Relaxed structures: Fm-3m Al(111) on P4/mbm Nb3Si2(100)

10 cells of Al(111) on 3 of Nb3Si2(100), with [2-31] along [01-1]; the film is strained by +4.3% and −1.3% in the plane and −0.9% along its normal. The learned potential PET-MAD placed the film on the substrate, for up to three pairs of terminations. DFT then relaxed up to 6 Å on each side of the interface, with the rest of the substrate held and the rest of the film rigid, and the same atoms of each slab alone.

The interface (Al60Nb36Si24), relaxed in r2SCAN+rVV10:
120
Lattice="3.4974 6.7197 0 -6.9948 6.7197 0 0 0 40.32" pbc="T T F"
Si 0.002 2.486 7.237
Si -3.495 9.206 7.237
Si 0.002 9.206 7.237
Nb -1.747 4.305 7.791
Nb 1.75 4.305 7.791
Nb -1.747 11.025 7.791
Nb -5.246 7.9 8.683
Nb -1.749 7.9 8.683
Nb 1.748 7.9 8.683
Si -3.496 5.9 8.805
Si 0.002 5.9 8.805
Si -3.496 12.62 8.805
Nb -3.496 3.364 9.795
Nb 0.002 3.364 9.795
Nb -3.496 10.083 9.795
Si -0.001 0.83 10.608
Si -3.499 7.55 10.608
Si -0.001 7.55 10.608
Nb -5.246 5.587 10.962
Nb -1.749 5.587 10.962
Nb 1.748 5.587 10.962
Nb -1.749 2.194 11.991
Nb -5.247 8.914 11.991
Nb -1.749 8.914 11.991
Si -3.497 4.215 12.271
Si 0 4.215 12.271
Si -3.497 10.934 12.271
Nb 0 0 13.126
Nb -3.497 6.72 13.126
Nb 0 6.72 13.126
Si 0 2.505 13.981
Si -3.497 9.225 13.981
Si 0 9.225 13.981
Nb -1.749 4.514 14.28
Nb 1.749 4.514 14.28
Nb -1.749 11.233 14.28
Nb -5.246 7.872 15.333
Nb -1.751 7.862 15.324
Nb 1.754 7.862 15.322
Si -3.499 5.862 15.635
Si 0.001 5.85 15.63
Si -3.494 12.584 15.637
Nb 0.014 3.338 16.472
Nb -3.492 3.356 16.5
Nb -3.494 10.075 16.514
Si 0.018 7.558 17.319
Si 0.014 0.865 17.378
Si -3.513 7.576 17.357
Nb 1.771 5.542 17.632
Nb -5.245 5.584 17.618
Nb -1.755 5.55 17.629
Nb -1.779 2.253 18.647
Nb -1.727 8.936 18.589
Nb -5.231 8.945 18.752
Si 0.005 4.137 18.938
Si -3.612 4.226 19.082
Si -3.383 10.931 19.102
Nb 0.015 6.642 19.747
Nb -3.375 6.716 19.835
Nb 3.404 6.698 19.845
Al -1.657 4.662 20.706
Al 1.617 4.479 20.758
Al 0.009 9.177 21.028
Al -3.056 9.287 21.066
Al -0.348 2.366 21.198
Al -5.13 7.631 21.61
Al 1.525 6.94 21.921
Al -1.549 7.135 21.883
Al -3.936 5.081 21.954
Al -3.102 11.885 21.994
Al 0.402 3.78 23.455
Al -0.997 9.184 23.72
Al -3.841 9.785 23.749
Al -1.692 1.828 23.989
Al -2.276 4.484 23.959
Al -3.215 7.112 24.02
Al 2.416 5.713 24.136
Al -0.272 6.417 24.104
Al -5.969 7.855 24.071
Al -5.226 5.097 24.201
Al -0.546 0.64 26.329
Al -1.246 3.328 26.329
Al -4.044 4 26.329
Al 0.853 5.344 26.329
Al -1.945 6.016 26.329
Al -4.743 6.688 26.329
Al 0.153 8.032 26.329
Al -2.645 8.704 26.329
Al -5.443 9.376 26.329
Al -3.344 11.392 26.329
Al -0.08 2.208 28.606
Al -2.878 2.88 28.606
Al 2.018 4.224 28.606
Al -0.78 4.896 28.606
Al -3.578 5.568 28.606
Al -6.375 6.24 28.606
Al 1.319 6.912 28.606
Al -1.479 7.584 28.606
Al -4.277 8.256 28.606
Al -2.179 10.272 28.606
Al -1.674 1.758 30.875
Al 0.424 3.774 30.875
Al -2.374 4.446 30.875
Al -5.171 5.118 30.875
Al 2.523 5.79 30.875
Al -0.275 6.462 30.875
Al -3.073 7.134 30.875
Al -5.871 7.806 30.875
Al -0.975 9.15 30.875
Al -3.772 9.822 30.875
Al -0.495 0.639 33.174
Al -1.195 3.327 33.174
Al -3.993 3.999 33.174
Al 0.904 5.343 33.174
Al -1.894 6.015 33.174
Al -4.692 6.687 33.174
Al 0.204 8.031 33.174
Al -2.594 8.703 33.174
Al -5.392 9.375 33.174
Al -3.293 11.39 33.174

The strained slab of Fm-3m Al(111) alone (Al60), relaxed in r2SCAN+rVV10:
60
Lattice="3.4974 6.7197 0 -6.9948 6.7197 0 0 0 25.6" pbc="T T F"
Al -0.108 2.123 6.986
Al -2.906 2.795 6.986
Al 1.99 4.139 6.986
Al -0.808 4.811 6.986
Al -3.606 5.483 6.986
Al -6.404 6.155 6.986
Al 1.291 6.827 6.986
Al -1.507 7.499 6.986
Al -4.305 8.171 6.986
Al -2.207 10.187 6.986
Al -1.698 1.704 9.299
Al 0.401 3.72 9.299
Al -2.397 4.391 9.299
Al -5.195 5.063 9.299
Al 2.499 5.735 9.299
Al -0.299 6.407 9.299
Al -3.097 7.079 9.299
Al -5.894 7.751 9.299
Al -0.998 9.095 9.299
Al -3.796 9.767 9.299
Al -0.512 0.583 11.662
Al -1.211 3.271 11.662
Al -4.009 3.943 11.662
Al 0.887 5.287 11.662
Al -1.911 5.959 11.662
Al -4.709 6.631 11.662
Al 0.188 7.975 11.662
Al -2.611 8.647 11.662
Al -5.408 9.319 11.662
Al -3.31 11.335 11.662
Al -0.046 2.151 13.938
Al -2.844 2.823 13.938
Al 2.053 4.167 13.938
Al -0.745 4.839 13.938
Al -3.543 5.511 13.938
Al -6.341 6.183 13.938
Al 1.353 6.855 13.938
Al -1.445 7.527 13.938
Al -4.243 8.199 13.938
Al -2.144 10.215 13.938
Al -1.64 1.701 16.207
Al 0.459 3.717 16.207
Al -2.339 4.389 16.207
Al -5.137 5.061 16.207
Al 2.557 5.733 16.207
Al -0.241 6.405 16.207
Al -3.039 7.077 16.207
Al -5.836 7.749 16.207
Al -0.94 9.093 16.207
Al -3.738 9.765 16.207
Al -0.461 0.582 18.506
Al -1.16 3.27 18.506
Al -3.958 3.942 18.506
Al 0.938 5.286 18.506
Al -1.86 5.958 18.506
Al -4.658 6.63 18.506
Al 0.239 7.973 18.506
Al -2.559 8.646 18.506
Al -5.357 9.318 18.506
Al -3.259 11.333 18.506

The interface (Al60Nb36Si24), relaxed in r2SCAN+rVV10:
120
Lattice="3.4974 6.7197 0 -6.9948 6.7197 0 0 0 40.32" pbc="T T F"
Si -3.499 5.93 7.498
Si -0.001 5.93 7.498
Nb -5.247 7.99 7.458
Nb -1.749 7.99 7.458
Nb 1.748 7.99 7.458
Si -3.499 12.65 7.498
Nb -3.499 3.372 8.359
Nb -0.002 3.372 8.359
Nb -3.499 10.092 8.359
Si -0.001 0.862 9.261
Si -3.499 7.582 9.261
Si -0.001 7.582 9.261
Nb -5.246 5.603 9.589
Nb -1.749 5.603 9.589
Nb 1.749 5.603 9.589
Nb -1.749 2.197 10.606
Nb -5.247 8.917 10.606
Nb -1.749 8.917 10.606
Si -3.498 4.182 10.863
Si -0.001 4.182 10.863
Si -3.498 10.902 10.863
Nb -3.499 6.71 11.739
Nb -0.002 6.71 11.739
Nb -3.499 13.43 11.739
Si 0 2.505 12.58
Si -3.497 9.225 12.58
Si 0 9.225 12.58
Nb -1.749 4.514 12.879
Nb 1.749 4.514 12.879
Nb -1.749 11.233 12.879
Nb -5.246 7.874 13.931
Nb -1.749 7.874 13.931
Nb 1.749 7.874 13.931
Si -3.497 5.865 14.23
Si 0 5.865 14.23
Si -3.497 12.585 14.23
Nb -0.004 3.35 15.096
Nb -3.493 10.069 15.073
Nb 0.01 10.057 15.085
Si -3.487 7.558 15.944
Si 0.002 0.834 15.96
Si 0.016 7.536 16.003
Nb -5.24 5.559 16.197
Nb -1.744 5.563 16.21
Nb 1.757 5.558 16.21
Nb -1.738 2.213 17.299
Nb -5.238 8.94 17.257
Nb -1.74 8.928 17.268
Si -3.493 4.217 17.572
Si 0.004 4.237 17.598
Si -3.481 10.918 17.564
Nb -3.536 6.745 18.443
Nb -6.909 6.738 18.481
Nb -0.025 6.787 18.615
Si 0.066 2.527 19.415
Nb -1.739 4.595 19.429
Nb 1.785 4.595 19.391
Si -3.517 9.191 19.382
Si -0.013 9.314 19.382
Nb -1.775 11.275 19.413
Al 2.069 7.378 20.538
Al -2.189 7.007 20.829
Al -5.065 7.153 20.816
Al 0.182 5.499 21.432
Al -3.5 12.014 21.507
Al -3.609 4.718 21.564
Al -2.278 9.604 21.629
Al -5.269 9.742 21.611
Al -1.262 3.173 21.697
Al -0.004 8.224 21.759
Al -3.191 7.216 23.455
Al -5.96 7.909 23.551
Al 0.363 3.898 23.822
Al -5.238 5.284 23.823
Al 2.436 5.962 23.847
Al -3.797 9.973 23.845
Al -1.722 1.856 23.923
Al -2.419 4.579 23.927
Al -0.393 6.576 23.861
Al -1.015 9.323 23.962
Al -0.151 2.365 26.148
Al -2.949 3.037 26.148
Al 1.947 4.381 26.148
Al -0.851 5.053 26.148
Al -3.649 5.725 26.148
Al -6.447 6.397 26.148
Al 1.247 7.069 26.148
Al -1.55 7.741 26.148
Al -4.348 8.413 26.148
Al -2.25 10.429 26.148
Al -0.618 0.797 28.425
Al -1.317 3.485 28.425
Al -4.115 4.157 28.425
Al 0.781 5.501 28.425
Al -2.017 6.173 28.425
Al -4.815 6.845 28.425
Al 0.082 8.189 28.425
Al -2.716 8.861 28.425
Al -5.514 9.533 28.425
Al -3.416 11.549 28.425
Al -1.822 1.919 30.694
Al 0.277 3.935 30.694
Al -2.521 4.607 30.694
Al -5.319 5.279 30.694
Al 2.375 5.951 30.694
Al -0.423 6.623 30.694
Al -3.221 7.295 30.694
Al -6.019 7.967 30.694
Al -1.122 9.311 30.694
Al -3.92 9.983 30.694
Al -0.203 2.367 32.993
Al -3.001 3.039 32.993
Al 1.896 4.383 32.993
Al -0.902 5.054 32.993
Al -3.7 5.726 32.993
Al -6.498 6.399 32.993
Al 1.196 7.07 32.993
Al -1.602 7.742 32.993
Al -4.4 8.414 32.993
Al -2.301 10.43 32.993

The interface (Al60Nb36Si24), relaxed in r2SCAN+rVV10:
120
Lattice="3.4974 6.7197 0 -6.9948 6.7197 0 0 0 40.32" pbc="T T F"
Nb -3.498 6.678 7.401
Nb -0.001 6.678 7.401
Nb -3.498 13.398 7.401
Si 0.001 2.564 7.837
Si -3.496 9.284 7.837
Si 0.001 9.284 7.837
Nb -1.747 4.481 8.493
Nb 1.75 4.481 8.493
Nb -1.747 11.201 8.493
Nb -5.245 7.837 9.273
Nb -1.748 7.837 9.273
Nb 1.749 7.837 9.273
Si -3.496 5.838 9.752
Si 0.001 5.838 9.752
Si -3.496 12.557 9.752
Nb -0.002 3.339 10.497
Nb -3.499 10.059 10.497
Nb -0.002 10.059 10.497
Si 0 0.865 11.362
Si -3.497 7.585 11.362
Si 0 7.585 11.362
Nb -5.246 5.6 11.716
Nb -1.748 5.6 11.716
Nb 1.749 5.6 11.716
Nb -1.749 2.206 12.715
Nb -5.246 8.926 12.715
Nb -1.749 8.926 12.715
Si -3.497 4.215 13.014
Si 0 4.215 13.014
Si -3.497 10.934 13.014
Nb 0 0 13.868
Nb -3.497 6.72 13.868
Nb 0 6.72 13.868
Si 0.003 2.518 14.736
Si -3.498 9.229 14.724
Si 0 9.238 14.732
Nb -1.744 4.508 15.021
Nb 1.749 4.511 15.025
Nb -1.756 11.226 15.02
Nb -5.248 7.859 16.038
Nb -1.747 7.866 16.05
Nb 1.741 7.877 16.051
Si -3.499 5.848 16.363
Si 0 5.87 16.385
Si -3.501 12.588 16.378
Nb -3.499 10.089 17.226
Nb 0.006 10.064 17.247
Nb 0.003 3.374 17.261
Si -3.497 7.559 18.034
Si -0.021 0.869 18.06
Si 0.008 7.572 18.11
Nb -5.229 5.577 18.349
Nb -1.763 5.575 18.345
Nb 1.755 5.593 18.358
Nb -5.227 8.976 19.28
Nb -1.796 8.972 19.356
Nb -1.742 2.249 19.454
Si -3.505 4.157 19.735
Si -3.487 10.941 19.728
Si 0.019 4.215 19.781
Al -3.472 6.728 20.518
Al -6.652 6.797 20.455
Al -0.476 6.675 20.588
Al 1.873 4.845 21.478
Al -1.701 11.47 21.517
Al -1.808 4.405 21.57
Al -3.552 9.142 21.608
Al 0.4 2.502 21.671
Al -0.391 9.098 21.701
Al 1.772 7.516 21.857
Al -4.176 7.071 23.429
Al -1.363 6.474 23.46
Al -3.49 4.436 23.815
Al 0.083 1.073 23.904
Al -0.655 3.805 23.913
Al 1.37 5.81 23.915
Al -2.102 9.135 23.914
Al -4.88 9.837 23.866
Al -2.835 11.839 23.88
Al 0.702 8.515 24.029
Al -1.193 2.224 26.172
Al 0.905 4.24 26.172
Al -1.893 4.912 26.172
Al -4.691 5.584 26.172
Al 3.003 6.256 26.172
Al 0.206 6.928 26.172
Al -2.592 7.6 26.172
Al -5.39 8.272 26.172
Al -0.494 9.616 26.172
Al -3.292 10.288 26.172
Al 0.439 2.672 28.448
Al -2.359 3.345 28.448
Al -0.261 5.36 28.448
Al -3.059 6.032 28.448
Al -5.857 6.704 28.448
Al 1.838 7.376 28.448
Al -0.96 8.048 28.448
Al -3.758 8.72 28.448
Al -1.66 10.736 28.448
Al -4.458 11.408 28.448
Al -0.066 1.106 30.717
Al -0.765 3.794 30.717
Al -3.563 4.466 30.717
Al 1.333 5.81 30.717
Al -1.465 6.482 30.717
Al -4.263 7.154 30.717
Al 0.634 8.498 30.717
Al -2.164 9.17 30.717
Al -4.962 9.842 30.717
Al -2.864 11.858 30.717
Al -1.245 2.226 33.016
Al 0.854 4.242 33.016
Al -1.944 4.914 33.016
Al -4.742 5.586 33.016
Al 2.952 6.258 33.016
Al 0.154 6.93 33.016
Al -2.644 7.602 33.016
Al -5.442 8.274 33.016
Al -0.545 9.617 33.016
Al -3.343 10.289 33.016
